Relaxed structures: Pmmn Cu3Al(001) on Fm-3m Co(111)

1 cell of Cu3Al(001) on 4 of Co(111), with [100] along [1-21]; the film is strained by +2.7% and −2.8% in the plane and +0.5% along its normal. The learned potential PET-MAD placed the film on the substrate, for up to three pairs of terminations. DFT then relaxed up to 6 Å on each side of the interface, with the rest of the substrate held and the rest of the film rigid, and the same atoms of each slab alone.

The interface (6 Al, 24 Co and 18 Cu atoms), relaxed in r2SCAN+rVV10:
48
Lattice="0 4.2894 0 -4.953 0 0 0 0 38.4" pbc="T T F"
Co -3.715 0.715 7.421
Co -1.238 0.715 7.421
Co -2.477 2.86 7.421
Co 0 2.86 7.421
Co -2.477 1.43 9.443
Co 0 1.43 9.443
Co -3.715 3.575 9.443
Co -1.238 3.575 9.443
Co -2.477 0 11.465
Co 0 0 11.465
Co -3.715 2.145 11.465
Co -1.238 2.145 11.465
Co -3.715 0.717 13.477
Co -1.238 0.716 13.478
Co -2.477 2.858 13.468
Co 0 2.858 13.468
Co -2.475 1.437 15.504
Co -0.001 1.437 15.504
Co -3.715 3.572 15.476
Co -1.238 3.58 15.473
Co -4.942 4.262 17.449
Co -2.487 4.262 17.449
Co -3.715 2.155 17.517
Co -1.238 2.172 17.507
Al -1.238 0.691 19.434
Cu -3.715 0.68 19.454
Cu -4.945 2.851 19.799
Cu -2.485 2.851 19.8
Cu -4.948 0.858 21.533
Cu -2.482 0.858 21.533
Al -3.715 3.004 22.146
Cu -1.239 3.005 22.116
Cu -3.715 0.854 23.693
Al -1.239 0.851 23.679
Cu -2.475 2.997 24.447
Cu -0.003 2.993 24.446
Cu -2.479 0.849 25.864
Cu -4.951 0.853 25.863
Al -3.716 2.996 26.636
Cu -1.239 2.994 26.634
Cu -3.714 0.849 28.118
Al -1.238 0.848 28.095
Cu -2.475 2.992 28.834
Cu -0.001 2.992 28.835
Cu -4.952 0.848 30.368
Cu -2.468 0.847 30.369
Al -3.713 2.994 31.042
Cu -1.236 2.992 30.991

The strained slab of Pmmn Cu3Al(001) alone (6 Al and 18 Cu atoms), relaxed in r2SCAN+rVV10:
24
Lattice="0 4.2894 0 -4.953 0 0 0 0 25.6" pbc="T T F"
Al -1.239 0.847 6.909
Cu -3.715 0.846 6.952
Cu -4.951 2.991 7.559
Cu -2.477 2.991 7.559
Cu -4.952 0.847 9.104
Cu -2.48 0.847 9.104
Al -3.716 2.992 9.841
Cu -1.239 2.992 9.809
Cu -3.716 0.848 11.314
Al -1.24 0.848 11.307
Cu -2.476 2.995 12.092
Cu -0.004 2.992 12.091
Cu -2.48 0.847 13.509
Cu -4.952 0.851 13.508
Al -3.717 2.994 14.281
Cu -1.24 2.993 14.279
Al -1.239 0.847 15.74
Cu -3.715 0.847 15.763
Cu -2.475 2.99 16.479
Cu -0.002 2.991 16.48
Cu -4.952 0.846 18.012
Cu -2.469 0.846 18.014
Cu -1.236 2.99 18.636
Al -3.714 2.992 18.686

The interface (6 Al, 24 Co and 18 Cu atoms), relaxed in r2SCAN+rVV10:
48
Lattice="0 4.2894 0 -4.953 0 0 0 0 38.4" pbc="T T F"
Co -3.715 0.715 7.446
Co -1.238 0.715 7.446
Co -2.477 2.86 7.446
Co 0 2.86 7.446
Co -2.477 1.43 9.468
Co 0 1.43 9.468
Co -3.715 3.575 9.468
Co -1.238 3.575 9.468
Co -2.477 0 11.49
Co 0 0 11.49
Co -3.715 2.145 11.49
Co -1.238 2.145 11.49
Co -3.715 0.716 13.495
Co -1.238 0.715 13.494
Co -2.476 2.863 13.502
Co -0.001 2.863 13.502
Co -2.474 1.431 15.501
Co -0.002 1.431 15.501
Co -3.715 3.584 15.529
Co -1.238 3.586 15.53
Co -4.947 0.022 17.538
Co -2.482 0.022 17.538
Co -3.714 2.124 17.473
Co -1.238 2.13 17.47
Cu -4.945 2.81 19.47
Cu -2.482 2.81 19.47
Cu -3.713 0.663 19.841
Al -1.237 0.667 19.808
Al -3.713 2.733 21.568
Cu -1.236 2.733 21.561
Cu -2.472 0.586 22.184
Cu 0 0.586 22.185
Cu -2.467 2.737 23.707
Cu -0.005 2.737 23.707
Cu -3.713 0.594 24.458
Al -1.237 0.593 24.473
Al -3.712 2.737 25.892
Cu -1.236 2.737 25.906
Cu -4.947 0.591 26.673
Cu -2.477 0.592 26.673
Cu -4.94 2.736 28.136
Cu -2.478 2.736 28.136
Cu -3.711 0.59 28.848
Al -1.236 0.592 28.864
Cu -1.23 2.733 30.4
Al -3.706 2.734 30.496
Cu -4.951 0.587 31.016
Cu -2.463 0.587 31.018

The strained slab of Pmmn Cu3Al(001) alone (6 Al and 18 Cu atoms), relaxed in r2SCAN+rVV10:
24
Lattice="0 4.2894 0 -4.953 0 0 0 0 25.6" pbc="T T F"
Cu -4.939 2.74 6.938
Cu -2.485 2.74 6.938
Al -1.235 0.596 7.483
Cu -3.712 0.596 7.56
Al -3.713 2.742 9.08
Cu -1.237 2.742 9.105
Cu -2.474 0.598 9.832
Cu 0 0.598 9.832
Cu -2.472 2.743 11.293
Cu -0.002 2.743 11.293
Cu -3.714 0.599 12.074
Al -1.238 0.598 12.09
Al -3.713 2.742 13.509
Cu -1.237 2.743 13.522
Cu -4.948 0.597 14.29
Cu -2.478 0.597 14.29
Cu -4.941 2.741 15.753
Cu -2.479 2.741 15.752
Cu -3.712 0.595 16.465
Al -1.237 0.597 16.481
Cu -1.231 2.738 18.017
Al -3.707 2.739 18.112
Cu -4.952 0.593 18.633
Cu -2.464 0.593 18.635
